Relaxed structures from a DFT study of As substituting for Si at the coincidence interface of B20 CoSi(001) with Ta-terminated WC-type TaN(0001)

They can include metastable forms and reference structures, such as a clean host or a free molecule. Learned potentials proposed many of the starting structures, and made any amorphous part.

A periodic cell (AsCo80N63Si79Ta84), relaxed in r2SCAN with the first 74 atoms held:
307
Lattice="8.7644 0 0 -4.3822 17.5288 0 -0.3116 -1.0505 22.454" pbc="T T T"
Co 3.882 3.992 0.503
Co -0.502 4.121 0.508
Co 3.947 8.681 0.545
Co -0.561 8.758 0.528
Si 7.466 1.862 0.631
Si 3.067 6.29 0.577
Si -1.336 6.476 0.585
Si 2.982 1.716 0.663
Si 3.086 10.933 0.671
Si -1.466 11.014 0.71
Co -0.606 13.179 0.732
Co -0.593 17.106 0.742
Co 4.016 17.264 0.721
Co 4.055 13.082 0.756
Si 3.081 15.164 0.82
Si 1.692 13.062 0.906
Si -1.637 15.138 0.925
Si 1.684 17.248 0.906
Si 1.688 8.6 0.998
Si 1.69 4.043 1.128
Si 6.053 4.155 1.085
Co 0.833 6.434 1.306
Co 5.19 6.435 1.349
Si 6.054 8.641 1.275
Co 0.816 10.894 1.315
Co 5.2 1.917 1.366
Co 0.803 1.946 1.489
Co 0.853 15.151 1.524
Si -2.711 17.23 1.525
Co 5.17 10.843 1.577
Si -2.705 12.961 1.594
Co -3.662 15.147 1.78
N -0.018 4.941 19.437
N -0.019 -0.039 19.543
N 2.909 -0.026 19.532
N 5.828 0.007 19.532
N 7.292 2.448 19.5
N 1.429 2.474 19.473
N 4.379 2.505 19.486
N 2.913 4.954 19.464
N 5.825 4.983 19.461
N -1.473 7.415 19.494
N 1.437 7.44 19.463
N 4.38 7.473 19.518
N 0.001 9.927 19.483
N 2.921 9.933 19.542
N -2.922 9.959 19.544
N -1.463 12.439 19.6
N 1.44 12.474 19.552
N 4.381 12.469 19.633
N -2.93 14.991 19.624
N 0.008 15.025 19.561
N 2.909 14.967 19.618
Ta -1.467 4.138 20.834
Ta 2.89 1.722 20.862
Ta 2.886 6.648 20.875
Ta -1.422 9.074 20.869
Ta 4.372 -0.806 21.004
Ta 7.263 -0.847 20.96
Ta 0.023 1.628 21.005
Ta 5.803 1.726 21.044
Ta 1.437 4.118 21.017
Ta 4.364 4.226 20.956
Ta 0.008 6.552 20.969
Ta 5.821 6.644 21.05
Ta 1.441 9.048 21.025
Ta 4.381 9.159 21.033
Ta 0.008 11.543 21.02
Ta 2.894 11.606 20.99
Ta -1.439 14.159 20.99
Ta 1.46 -0.855 21.132
Ta 1.414 14.095 21.057
Ta -2.907 11.592 21.153
Ta 4.412 14.145 21.185
Co -1.408 5.433 2.614
Co 2.986 5.396 2.644
Co 7.332 0.99 2.728
Si 3.878 3.236 2.727
Si -0.54 3.273 2.729
Si -0.499 7.725 2.708
Si 3.85 7.701 2.716
Co 2.941 9.838 2.703
Co -1.392 9.888 2.745
Co 3.015 1.008 2.818
Si -0.474 12.1 2.867
Si 3.817 12.078 2.909
Co 2.932 14.159 2.881
Si -0.492 16.387 2.942
Co -1.392 14.207 2.98
Si 3.789 16.435 2.963
Si 0.841 5.478 3.455
Si 5.232 5.476 3.472
Si 0.833 9.891 3.528
Si 5.235 1.048 3.577
Si 0.821 1.073 3.631
Co 1.731 3.215 3.595
Co 6.104 3.21 3.572
Co 1.716 7.64 3.576
Co 6.113 7.642 3.572
Si 5.221 9.874 3.623
Si 0.841 14.219 3.708
Co -2.659 12.004 3.784
Co 1.7 11.997 3.778
Si -3.564 14.23 3.82
Co 1.704 16.347 3.799
Co -2.663 16.365 3.823
Co -0.485 4.163 4.829
Co 3.921 4.156 4.832
Si -1.348 6.307 4.873
Si 3.03 6.301 4.862
Co 3.903 8.536 4.882
Co -0.488 8.554 4.878
Co 3.915 -0.228 5.035
Co 8.271 -0.227 5.036
Si 3.026 1.908 4.971
Si 7.399 1.909 4.96
Si -1.341 10.68 5.043
Si 3.019 10.665 5.028
Co -0.48 12.908 5.082
Co 3.883 12.9 5.075
Si 3.01 15.049 5.142
Si -1.355 15.058 5.157
Si 1.643 4.117 5.68
Si 6.053 4.1 5.694
Co 0.769 6.355 5.735
Co 5.177 6.362 5.735
Si 1.646 8.488 5.736
Co 0.767 1.964 5.816
Co 5.191 1.951 5.817
Si 6.055 8.488 5.764
Si 1.629 -0.273 5.896
Co 0.769 10.717 5.91
Co 5.157 10.72 5.914
Si 1.652 12.845 5.94
Si -2.728 12.854 5.947
Si 1.655 17.234 5.895
Co -3.617 15.112 6.018
Co 0.783 15.094 5.996
Si 3.859 3.284 7.033
Co -1.406 5.413 6.994
Co 2.964 5.426 6.974
Co 2.958 1.055 7.123
Co 7.355 1.054 7.126
Si -0.547 3.285 7.145
Si 3.853 7.654 7.112
Co 2.946 9.76 7.111
Si -0.553 7.627 7.169
Co -1.41 9.77 7.163
Si -0.54 12.015 7.326
Si 3.841 12.029 7.316
Co -1.436 14.179 7.288
Co 2.951 14.177 7.273
Si -0.538 16.433 7.284
Si 3.837 16.453 7.364
Si 5.262 5.486 7.832
Co 1.695 3.259 7.877
Si 0.784 5.438 7.856
Si 5.235 1.127 7.985
Si 0.77 1.152 8.021
Co 6.131 3.215 7.974
Co 1.664 7.587 7.95
Co 6.111 7.562 8.028
Si 0.787 9.78 8.011
Si 5.252 9.806 8.007
Si 0.826 14.239 8.127
Si -3.583 14.265 8.148
Co -2.695 16.445 8.146
Co 1.71 11.914 8.181
Co -2.683 11.962 8.192
Co 1.729 16.393 8.178
Co 3.963 4.198 9.055
Si 3.002 6.278 9.238
Co 3.888 -0.123 9.333
Si 3.008 2.012 9.296
Co -0.555 4.195 9.316
Co 3.887 8.524 9.266
Co -0.519 8.464 9.4
Co -0.517 12.951 9.467
Co 3.854 12.985 9.514
Co 8.24 -0.075 9.551
Si -1.382 15.179 9.602
Si -1.356 10.672 9.699
As 3.013 10.597 9.776
Si 2.99 15.134 9.844
Si 7.369 2.099 9.929
Si 1.947 4.2 9.92
Si -1.391 6.294 9.888
Si 5.984 4.249 10.018
Co 5.027 2.143 10.116
Co 0.902 2.232 10.138
Co 0.886 6.145 10.059
Co 5.014 6.327 10.078
Si 1.684 8.229 10.136
Si 5.976 -0.059 10.205
Si 1.73 0.045 10.168
Si 5.986 8.395 10.162
Si 1.589 12.875 10.247
Co 0.789 10.513 10.305
Co 5.239 10.631 10.301
Si -2.745 12.982 10.251
Co 0.731 15.192 10.306
Co -3.536 15.275 10.33
Ta 4.342 4.154 12.105
Ta 2.896 6.659 12.131
Ta 2.902 1.596 12.152
Ta 7.326 4.067 12.231
Ta -1.436 9.258 12.223
Ta -1.452 14.176 12.247
Ta -0.019 1.527 12.275
Ta 5.85 1.598 12.324
Ta 1.411 4.15 12.298
Ta -0.022 6.698 12.267
Ta 5.875 6.662 12.297
Ta 4.351 9.149 12.27
Ta 2.93 11.657 12.272
Ta 0.001 11.759 12.319
Ta 4.36 14.086 12.337
Ta 2.932 16.576 12.282
Ta -0.009 16.685 12.283
Ta 1.48 9.24 12.408
Ta 1.486 14.191 12.432
Ta -2.965 16.598 12.441
Ta -2.928 11.672 12.454
N 1.446 2.429 13.696
N 4.365 2.461 13.669
N 7.309 2.455 13.748
N -0.03 5.008 13.722
N 2.911 4.982 13.658
N 5.834 4.956 13.668
N -1.467 7.526 13.732
N 1.455 7.492 13.73
N 4.384 7.48 13.721
N -0.011 -0.085 13.826
N 5.832 -0.074 13.771
N 2.908 -0.048 13.766
N -0.015 10.03 13.778
N 2.942 9.997 13.796
N 5.837 9.974 13.775
N -1.46 12.512 13.824
N 1.457 12.479 13.816
N -2.928 14.939 13.816
N -0.012 14.999 13.787
N 2.937 14.966 13.846
N 4.386 12.468 13.856
Ta 2.911 1.63 15.141
Ta 1.448 4.133 15.137
Ta 4.37 4.133 15.103
Ta 7.292 4.133 15.14
Ta 2.916 6.641 15.127
Ta -0.01 1.622 15.183
Ta 5.83 1.624 15.177
Ta 5.834 6.64 15.154
Ta -0.01 6.651 15.156
Ta 1.457 9.149 15.211
Ta 4.381 9.141 15.196
Ta -1.465 9.152 15.182
Ta -0.005 11.658 15.234
Ta 2.92 11.65 15.238
Ta -1.463 14.153 15.239
Ta -2.927 16.643 15.25
Ta 2.913 16.647 15.227
Ta -0.01 16.655 15.209
Ta -2.922 11.649 15.268
Ta 1.456 14.149 15.263
Ta 4.38 14.142 15.27
N 1.45 2.464 16.601
N 4.37 2.469 16.593
N 7.292 2.457 16.611
N -0.008 4.965 16.587
N 2.912 4.965 16.573
N 5.826 4.966 16.581
N -1.472 7.466 16.609
N 1.455 7.466 16.607
N 4.375 7.468 16.61
N -0.005 9.976 16.648
N -0.01 -0.048 16.669
N 2.912 -0.04 16.651
N 5.832 -0.04 16.654
N 2.922 9.974 16.661
N 5.835 9.972 16.664
N -1.466 12.483 16.7
N 1.458 12.478 16.691
N 4.378 12.479 16.715
N -2.928 14.977 16.711
N -0.009 14.987 16.688
N 2.92 14.979 16.706
Ta 2.909 1.635 18.045
Ta -1.477 4.129 18.021
Ta 1.449 4.132 18.041
Ta 4.37 4.139 18.03
Ta -0.011 6.624 18.044
Ta 2.913 6.629 18.031
Ta -0.015 1.625 18.076
Ta 5.829 1.636 18.078
Ta 5.829 6.633 18.061
Ta -1.47 9.126 18.066
Ta 1.458 9.13 18.088
Ta 4.378 9.135 18.102
Ta -0.005 11.637 18.121
Ta 2.919 11.638 18.133
Ta -1.465 14.148 18.149
Ta 1.454 14.149 18.148
Ta -2.933 16.654 18.146
Ta -0.009 16.666 18.11
Ta 2.91 16.654 18.119
Ta -2.927 11.64 18.166
Ta 4.377 14.145 18.189

A slab (AsCo80N63Si79Ta84, net moment 3.2 μB), relaxed in r2SCAN with the first 74 atoms held:
307
Lattice="8.7644 0 0 -4.3822 17.5288 0 0 0 33.45" pbc="T T F"
N 7.292 2.448 13.733
N 1.429 2.474 13.706
N 4.379 2.505 13.719
N -0.018 4.941 13.67
N 2.913 4.954 13.697
N 5.825 4.983 13.695
N -1.473 7.415 13.727
N 1.437 7.44 13.696
N 0.001 9.927 13.716
N 5.828 0.007 13.765
N 4.38 7.473 13.751
N 2.921 9.933 13.775
N 5.842 9.959 13.778
N -1.463 12.439 13.833
N 1.44 12.474 13.785
N 0.008 15.025 13.794
N -1.473 17.503 13.765
N 4.363 17.49 13.776
N 4.381 12.469 13.867
N -2.93 14.991 13.857
N 2.909 14.967 13.851
Ta 2.89 1.722 15.095
Ta 7.297 4.138 15.067
Ta 2.886 6.648 15.109
Ta -1.422 9.074 15.103
Ta 0.023 1.628 15.238
Ta 1.437 4.118 15.25
Ta 4.364 4.226 15.189
Ta 0.008 6.552 15.202
Ta 2.894 11.606 15.223
Ta -1.439 14.159 15.224
Ta -0.01 16.723 15.237
Ta 2.881 16.682 15.194
Ta 5.803 1.726 15.277
Ta 5.821 6.644 15.283
Ta 1.441 9.048 15.258
Ta 4.381 9.159 15.267
Ta 0.008 11.543 15.253
Ta 1.414 14.095 15.29
Ta 5.857 11.592 15.386
Ta 4.412 14.145 15.418
Ta -2.922 16.674 15.365
Co 3.571 2.941 17.19
Co 7.95 3.071 17.195
Co 3.635 7.631 17.232
Co -0.873 7.708 17.216
Si 7.155 0.812 17.318
Si 2.756 5.24 17.264
Si 7.116 5.425 17.272
Si 2.671 0.666 17.35
Si 2.774 9.882 17.358
Si -1.777 9.964 17.398
Co 3.743 12.031 17.443
Co -0.918 12.128 17.419
Co -0.904 16.055 17.429
Co 3.705 16.214 17.409
Si 2.769 14.113 17.507
Si 1.381 12.011 17.594
Si -1.949 14.087 17.613
Si 1.373 16.198 17.593
Si 1.377 7.549 17.685
Si 1.378 2.992 17.815
Si 5.741 3.105 17.772
Co 0.522 5.383 17.993
Co 4.878 5.384 18.036
Si 5.742 7.591 17.963
Co 0.504 9.844 18.002
Co 4.888 0.867 18.053
Co 0.491 0.895 18.177
Co 0.541 14.1 18.211
Si -3.023 16.18 18.212
Co 4.858 9.792 18.264
Si 5.747 11.91 18.281
Co 4.791 14.097 18.467
As -1.477 7.497 4.541
Ta -0.014 1.609 6.522
Ta 2.911 1.598 6.519
Ta 5.836 1.61 6.522
Ta 1.461 4.107 6.513
Ta 4.361 4.107 6.514
Ta 7.293 4.116 6.499
Ta 0.028 6.611 6.481
Ta 2.912 6.614 6.517
Ta 5.795 6.611 6.485
Ta 1.457 9.148 6.521
Ta 4.368 9.147 6.524
Ta -1.471 9.203 6.504
Ta -0.008 16.635 6.549
Ta 2.914 11.644 6.554
Ta -0.014 11.672 6.561
Ta 5.838 11.671 6.567
Ta 1.452 14.145 6.564
Ta 4.373 14.145 6.571
Ta -1.471 14.154 6.573
Ta -2.933 16.634 6.553
Ta 2.912 16.633 6.554
N -1.471 7.474 7.938
N 1.449 2.443 7.988
N 4.371 2.443 7.988
N 7.293 2.452 7.98
N -0.009 4.949 7.976
N 2.91 4.954 7.981
N 5.83 4.95 7.978
N 1.458 7.472 7.985
N 4.366 7.473 7.989
N -0.002 9.988 8.01
N 2.914 9.973 8
N 5.826 9.989 8.016
N -1.471 12.484 8.043
N 1.455 12.48 8.035
N 4.372 12.481 8.042
N -2.933 14.975 8.045
N -0.009 14.975 8.039
N 2.914 14.972 8.041
N -1.472 17.469 8.015
N 1.452 17.471 8.014
N 4.372 17.47 8.017
Ta -0.011 1.617 9.412
Ta 2.91 1.616 9.409
Ta 5.832 1.618 9.411
Ta 1.449 4.123 9.393
Ta 4.372 4.125 9.394
Ta 7.293 4.126 9.384
Ta -0.012 6.635 9.379
Ta 2.912 6.634 9.397
Ta 5.833 6.636 9.384
Ta -1.47 9.143 9.403
Ta 1.452 9.141 9.411
Ta 4.374 9.142 9.419
Ta -0.008 11.646 9.449
Ta -0.01 16.644 9.442
Ta 2.912 16.643 9.447
Ta 2.914 11.645 9.451
Ta 5.833 11.647 9.461
Ta -1.471 14.146 9.468
Ta 1.453 14.145 9.462
Ta 4.373 14.144 9.474
Ta -2.933 16.642 9.45
N 7.291 2.449 10.85
N -0.009 4.96 10.83
N 2.908 4.959 10.838
N 5.83 4.968 10.833
N -1.473 7.463 10.838
N 1.447 7.469 10.842
N 1.445 2.456 10.851
N 4.374 2.457 10.851
N 4.377 7.471 10.852
N -0.005 9.97 10.871
N 2.915 9.97 10.882
N 5.831 9.976 10.886
N -1.473 12.475 10.921
N 1.455 12.477 10.909
N 4.377 12.478 10.93
N -2.934 14.977 10.932
N -0.008 14.978 10.915
N 2.916 14.972 10.924
N -1.475 17.474 10.887
N 1.45 17.483 10.887
N 4.374 17.475 10.894
Ta -0.015 1.62 12.311
Ta 2.909 1.627 12.288
Ta 5.83 1.631 12.316
Ta 1.447 4.129 12.285
Ta 4.371 4.137 12.28
Ta 7.288 4.126 12.26
Ta -0.012 6.624 12.276
Ta 2.912 6.63 12.274
Ta 5.83 6.635 12.297
Ta -1.471 9.127 12.293
Ta 1.455 9.13 12.313
Ta 4.377 9.137 12.331
Ta -0.007 11.635 12.345
Ta 2.91 16.648 12.346
Ta -0.01 16.66 12.342
Ta 2.917 11.637 12.356
Ta 5.835 11.639 12.387
Ta -1.467 14.144 12.377
Ta 1.453 14.145 12.371
Ta 4.375 14.142 12.411
Ta -2.934 16.648 12.372
Co 2.655 4.36 19.349
Co 7.023 4.376 19.322
Si 3.549 2.198 19.437
Si 7.91 2.226 19.432
Si 3.537 6.639 19.421
Si -0.829 6.656 19.4
Co -1.707 8.825 19.435
Co 2.612 8.773 19.385
Co 2.621 17.492 19.43
Si -0.798 11.048 19.537
Co -1.688 17.504 19.517
Si 3.514 11.027 19.581
Co 2.608 13.115 19.559
Si -0.813 15.351 19.623
Si 3.489 15.408 19.642
Co -1.706 13.162 19.661
Si 0.515 4.417 20.166
Si 4.902 4.433 20.193
Si 0.511 8.824 20.216
Si 0.511 0.046 20.339
Si 4.906 0.021 20.287
Co 1.414 2.177 20.33
Co 5.781 2.161 20.308
Co 1.395 6.547 20.31
Co 5.792 6.573 20.292
Si 4.907 8.808 20.314
Co 1.4 10.921 20.436
Si 0.521 13.179 20.377
Co 5.796 10.946 20.451
Si 4.898 13.183 20.493
Co -2.974 15.337 20.508
Co 1.392 15.306 20.478
Co 3.618 3.124 21.586
Co 7.969 3.13 21.557
Si 2.72 5.242 21.631
Si 7.094 5.255 21.605
Co -0.761 7.483 21.584
Co 3.589 7.473 21.598
Si 2.709 0.877 21.705
Si 7.083 0.878 21.696
Si -1.645 9.622 21.704
Si 2.712 9.594 21.716
Co 3.563 11.849 21.727
Co -0.77 11.858 21.729
Co -0.772 16.271 21.728
Co 3.568 16.282 21.719
Si -1.659 14.02 21.82
Si 2.705 14.008 21.797
Si 1.336 3.058 22.461
Si 5.729 3.057 22.464
Co 0.463 5.303 22.485
Co 4.844 5.283 22.53
Si 1.353 7.431 22.485
Si 5.73 7.413 22.479
Co 0.457 0.924 22.569
Co 4.853 0.93 22.564
Co 0.469 9.657 22.583
Co 4.854 9.659 22.587
Si 1.345 11.802 22.581
Si 5.732 11.804 22.587
Si -3.058 16.217 22.583
Si 1.339 16.214 22.577
Co 0.479 14.057 22.664
Co 4.842 14.053 22.661
Co 7.058 4.371 23.723
Co 2.654 4.357 23.785
Co -1.726 8.724 23.803
Co 7.032 0.001 23.874
Si 3.551 2.248 23.895
Si 7.932 2.252 23.906
Si -0.839 6.566 23.933
Si 3.555 6.593 23.896
Co 2.661 8.727 23.853
Co -1.727 13.123 23.922
Co 2.644 13.125 23.917
Co -1.728 17.525 23.859
Si -0.831 10.97 23.962
Si 3.545 10.963 23.968
Si -0.848 15.377 23.976
Si 3.539 15.383 23.977
Si 0.518 0.064 24.748
Si 4.9 0.059 24.745
Co 1.414 2.209 24.707
Co 5.802 2.191 24.712
Si 0.492 4.422 24.679
Si 5.009 4.424 24.734
Co 1.423 6.557 24.713
Co 5.795 6.575 24.694
Si 0.545 8.796 24.727
Si 4.92 8.79 24.729
Co 5.801 10.939 24.764
Co 1.411 10.958 24.782
Si 0.527 13.187 24.799
Si 4.908 13.182 24.791
Co 1.411 15.342 24.79
Co -2.982 15.355 24.791
Co 3.556 3.146 25.985
Co 7.902 3.143 26.03
Co 3.565 7.483 26.017
Co -0.815 7.566 25.988
Co -0.835 11.884 26.064
Co 3.549 11.883 26.059
Co -0.843 16.289 26.051
Co 3.538 16.293 26.061
Si 2.657 0.918 26.289
Si 7.031 0.906 26.321
Si 2.703 5.27 26.291
Si 2.681 9.627 26.297
Si -1.706 9.661 26.323
Si -1.702 14.046 26.32
Si 2.676 14.041 26.337
Co 4.839 0.952 26.848
Co 0.459 5.289 26.773
Co 4.947 5.316 26.813
Si 5.753 7.511 26.83
Co 0.47 0.971 26.854
Si 1.315 3.119 26.875
Si 5.692 3.08 26.905
Si 1.316 7.507 26.891
Co 0.494 9.717 26.864
Co 4.868 9.694 26.871
Si 1.32 11.897 26.943
Si 5.685 11.873 26.941
Co 0.486 14.106 26.912
Co 4.873 14.106 26.909
Si -3.077 16.299 26.931
Si 1.295 16.292 26.938

A slab (AsCo80N63Si79Ta84, net moment 0.6 μB), relaxed in r2SCAN with the first 74 atoms held:
307
Lattice="8.7644 0 0 -4.3822 17.5288 0 0 0 33.45" pbc="T T F"
N 7.292 2.448 13.733
N 1.429 2.474 13.706
N 4.379 2.505 13.719
N -0.018 4.941 13.67
N 2.913 4.954 13.697
N 5.825 4.983 13.695
N -1.473 7.415 13.727
N 1.437 7.44 13.696
N 0.001 9.927 13.716
N 5.828 0.007 13.765
N 4.38 7.473 13.751
N 2.921 9.933 13.775
N 5.842 9.959 13.778
N -1.463 12.439 13.833
N 1.44 12.474 13.785
N 0.008 15.025 13.794
N -1.473 17.503 13.765
N 4.363 17.49 13.776
N 4.381 12.469 13.867
N -2.93 14.991 13.857
N 2.909 14.967 13.851
Ta 2.89 1.722 15.095
Ta 7.297 4.138 15.067
Ta 2.886 6.648 15.109
Ta -1.422 9.074 15.103
Ta 0.023 1.628 15.238
Ta 1.437 4.118 15.25
Ta 4.364 4.226 15.189
Ta 0.008 6.552 15.202
Ta 2.894 11.606 15.223
Ta -1.439 14.159 15.224
Ta -0.01 16.723 15.237
Ta 2.881 16.682 15.194
Ta 5.803 1.726 15.277
Ta 5.821 6.644 15.283
Ta 1.441 9.048 15.258
Ta 4.381 9.159 15.267
Ta 0.008 11.543 15.253
Ta 1.414 14.095 15.29
Ta 5.857 11.592 15.386
Ta 4.412 14.145 15.418
Ta -2.922 16.674 15.365
Co 3.571 2.941 17.19
Co 7.95 3.071 17.195
Co 3.635 7.631 17.232
Co -0.873 7.708 17.216
Si 7.155 0.812 17.318
Si 2.756 5.24 17.264
Si 7.116 5.425 17.272
Si 2.671 0.666 17.35
Si 2.774 9.882 17.358
Si -1.777 9.964 17.398
Co 3.743 12.031 17.443
Co -0.918 12.128 17.419
Co -0.904 16.055 17.429
Co 3.705 16.214 17.409
Si 2.769 14.113 17.507
Si 1.381 12.011 17.594
Si -1.949 14.087 17.613
Si 1.373 16.198 17.593
Si 1.377 7.549 17.685
Si 1.378 2.992 17.815
Si 5.741 3.105 17.772
Co 0.522 5.383 17.993
Co 4.878 5.384 18.036
Si 5.742 7.591 17.963
Co 0.504 9.844 18.002
Co 4.888 0.867 18.053
Co 0.491 0.895 18.177
Co 0.541 14.1 18.211
Si -3.023 16.18 18.212
Co 4.858 9.792 18.264
Si 5.747 11.91 18.281
Co 4.791 14.097 18.467
Ta -0.011 1.605 6.521
Ta 2.911 1.606 6.519
Ta 5.832 1.606 6.52
Ta 1.45 4.12 6.5
Ta 4.372 4.12 6.501
Ta 7.293 4.12 6.5
Ta -0.01 6.638 6.503
Ta 2.912 6.639 6.505
Ta 5.832 6.639 6.506
Ta 1.452 9.15 6.526
Ta -1.471 9.15 6.527
Ta 4.373 9.15 6.531
Ta -0.01 16.633 6.549
Ta 5.833 11.65 6.559
Ta -0.009 11.65 6.553
Ta 2.914 11.65 6.557
Ta -1.471 14.141 6.567
Ta 1.452 14.142 6.565
Ta 4.373 14.141 6.571
Ta -2.932 16.632 6.553
Ta 2.912 16.632 6.551
N 1.449 2.449 7.983
N 4.372 2.449 7.983
N 7.293 2.448 7.983
N -0.011 4.961 7.968
N 2.911 4.962 7.969
N 5.832 4.963 7.97
N -1.471 7.473 7.981
N 1.451 7.473 7.98
N 4.373 7.474 7.984
N -0.009 9.979 8.008
N 2.914 9.98 8.012
N 5.833 9.98 8.014
N -1.471 12.477 8.037
N 1.453 12.477 8.035
N 4.374 12.478 8.041
N -2.932 14.971 8.042
N -0.01 14.971 8.037
N 2.914 14.971 8.04
N -1.472 17.47 8.013
N 1.451 17.47 8.013
N 4.372 17.469 8.016
Ta -0.011 1.618 9.41
Ta 2.91 1.619 9.406
Ta 5.832 1.619 9.409
Ta 1.45 4.126 9.386
Ta 4.371 4.127 9.386
Ta 7.293 4.126 9.384
Ta -0.01 6.635 9.389
Ta 2.912 6.636 9.391
Ta 5.832 6.636 9.394
Ta -1.47 9.142 9.415
Ta 1.452 9.142 9.416
Ta 4.373 9.143 9.423
Ta -0.009 11.644 9.446
Ta -2.932 16.642 9.449
Ta -0.01 16.644 9.441
Ta 2.912 16.643 9.445
Ta 2.914 11.645 9.453
Ta 5.834 11.645 9.458
Ta -1.471 14.144 9.465
Ta 1.452 14.144 9.46
Ta 4.374 14.143 9.473
N 7.291 2.449 10.849
N 1.445 2.458 10.848
N 4.374 2.459 10.848
N -0.008 4.959 10.83
N 2.909 4.96 10.833
N 5.829 4.967 10.833
N -1.474 7.462 10.847
N 1.449 7.468 10.844
N 4.375 7.471 10.854
N -0.005 9.97 10.874
N 2.915 9.971 10.885
N 5.831 9.977 10.888
N -1.473 12.474 10.918
N 1.453 12.477 10.909
N 4.378 12.478 10.93
N -2.933 14.976 10.931
N -0.009 14.978 10.913
N 2.916 14.972 10.923
N -1.475 17.476 10.885
N 1.45 17.483 10.885
N 4.374 17.475 10.892
Ta -0.015 1.62 12.31
Ta 2.909 1.627 12.287
Ta 5.83 1.631 12.315
Ta 1.448 4.129 12.283
Ta 4.371 4.137 12.278
Ta 7.288 4.126 12.259
Ta -0.012 6.624 12.279
Ta 2.912 6.63 12.274
Ta 5.829 6.634 12.3
Ta -1.472 9.128 12.297
Ta 1.456 9.131 12.315
Ta 4.377 9.137 12.333
Ta -0.007 11.636 12.345
Ta 2.91 16.648 12.345
Ta -0.01 16.66 12.341
Ta 2.917 11.637 12.357
Ta 5.835 11.64 12.387
Ta -1.467 14.144 12.375
Ta 1.453 14.145 12.37
Ta 4.375 14.142 12.411
Ta -2.934 16.648 12.371
Co 2.655 4.356 19.345
Co 7.029 4.379 19.319
Si 3.553 2.196 19.437
Si 7.911 2.225 19.432
Si 3.536 6.64 19.414
Si -0.826 6.657 19.396
Co -1.704 8.827 19.431
Co 2.614 8.78 19.383
Co 2.62 17.486 19.429
Si -0.797 11.051 19.536
Co -1.684 17.501 19.517
Si 3.517 11.032 19.579
Co 2.607 13.119 19.563
Si -0.812 15.352 19.626
Si 3.488 15.406 19.646
Co -1.705 13.164 19.665
Si 0.515 4.416 20.17
Si 4.903 4.426 20.19
Si 0.513 8.826 20.213
Si 0.509 0.042 20.339
Si 4.908 0.025 20.292
Co 1.41 2.173 20.322
Co 5.785 2.164 20.292
Co 1.398 6.554 20.29
Co 5.795 6.572 20.28
Si 4.91 8.812 20.307
Co 1.4 10.928 20.434
Si 0.52 13.186 20.385
Co 5.797 10.95 20.452
Si 4.901 13.187 20.497
Co -2.973 15.338 20.514
Co 1.39 15.306 20.492
Co 3.602 3.115 21.574
Co 7.963 3.118 21.56
Si 2.716 5.24 21.613
Si 7.095 5.247 21.605
Co -0.771 7.483 21.575
Co 3.588 7.477 21.583
Si 2.713 0.879 21.702
Si 7.078 0.878 21.691
Si -1.644 9.622 21.699
Si 2.715 9.6 21.707
Co -0.768 11.856 21.73
Co 3.565 11.852 21.726
Co -0.767 16.271 21.737
Co 3.566 16.279 21.728
Si -1.654 14.024 21.828
Si 2.708 14.01 21.807
Si 1.337 3.063 22.443
Si 5.726 3.064 22.444
Co 0.469 5.299 22.483
Co 4.853 5.295 22.492
Si 1.354 7.429 22.456
Si 5.732 7.42 22.457
Co 0.46 0.923 22.567
Co 4.853 0.926 22.567
Co 0.474 9.665 22.571
Co 4.858 9.66 22.582
Si 1.348 11.807 22.581
Si 5.736 11.805 22.591
Si -3.057 16.216 22.589
Si 1.34 16.214 22.602
Co 0.484 14.07 22.681
Co 4.842 14.055 22.673
Co 2.652 4.369 23.771
Co 7.038 4.374 23.77
Co -1.725 8.721 23.809
Co 2.654 8.727 23.837
Co 2.656 0.001 23.861
Co 7.034 0.009 23.881
Si 3.541 2.25 23.873
Si 7.925 2.253 23.873
Si -0.828 6.596 23.866
Si 3.551 6.599 23.865
Co -1.722 13.127 23.932
Co 2.652 13.121 23.927
Si -0.829 10.969 23.957
Si 3.545 10.958 23.958
Si -0.84 15.384 23.998
Si 3.533 15.389 23.998
Si 4.902 0.075 24.744
Co 1.41 2.216 24.703
Co 5.791 2.224 24.702
Si 0.532 4.439 24.667
Si 4.913 4.439 24.668
Co 1.415 6.57 24.689
Co 5.799 6.574 24.692
Si 0.537 8.79 24.716
Si 4.922 8.789 24.724
Si 0.518 0.065 24.754
Co 1.408 10.943 24.781
Co 5.808 10.925 24.77
Si 0.53 13.18 24.799
Si 4.915 13.177 24.795
Co -2.98 15.369 24.802
Co 1.409 15.362 24.874
Co 3.554 3.154 25.968
Co 7.939 3.168 25.968
Co -0.825 7.498 25.979
Co 3.56 7.493 25.983
Co 3.565 11.847 26.056
Co -0.828 11.865 26.066
Co -0.828 16.307 26.069
Co 3.541 16.307 26.091
Si 7.082 0.97 26.228
Si 2.676 5.281 26.246
Si 2.674 0.941 26.278
Si 7.059 5.289 26.25
Si -1.702 9.623 26.312
Si 2.683 9.619 26.297
Si -1.706 14.03 26.305
Si 2.699 13.974 26.286
Co 4.877 1.015 26.847
Co 0.491 5.336 26.811
Co 4.871 5.337 26.808
Co 0.492 0.996 26.859
Si 1.318 3.153 26.863
Si 5.7 3.166 26.861
Si 1.322 7.48 26.874
Si 5.701 7.481 26.883
Co 0.492 9.678 26.866
Co 4.879 9.677 26.88
Si 1.327 11.846 26.949
Si 5.696 11.857 26.943
Co 0.48 14.041 26.929
Co 4.876 14.094 26.908
Si -3.072 16.305 26.948
As 1.271 16.291 27.217
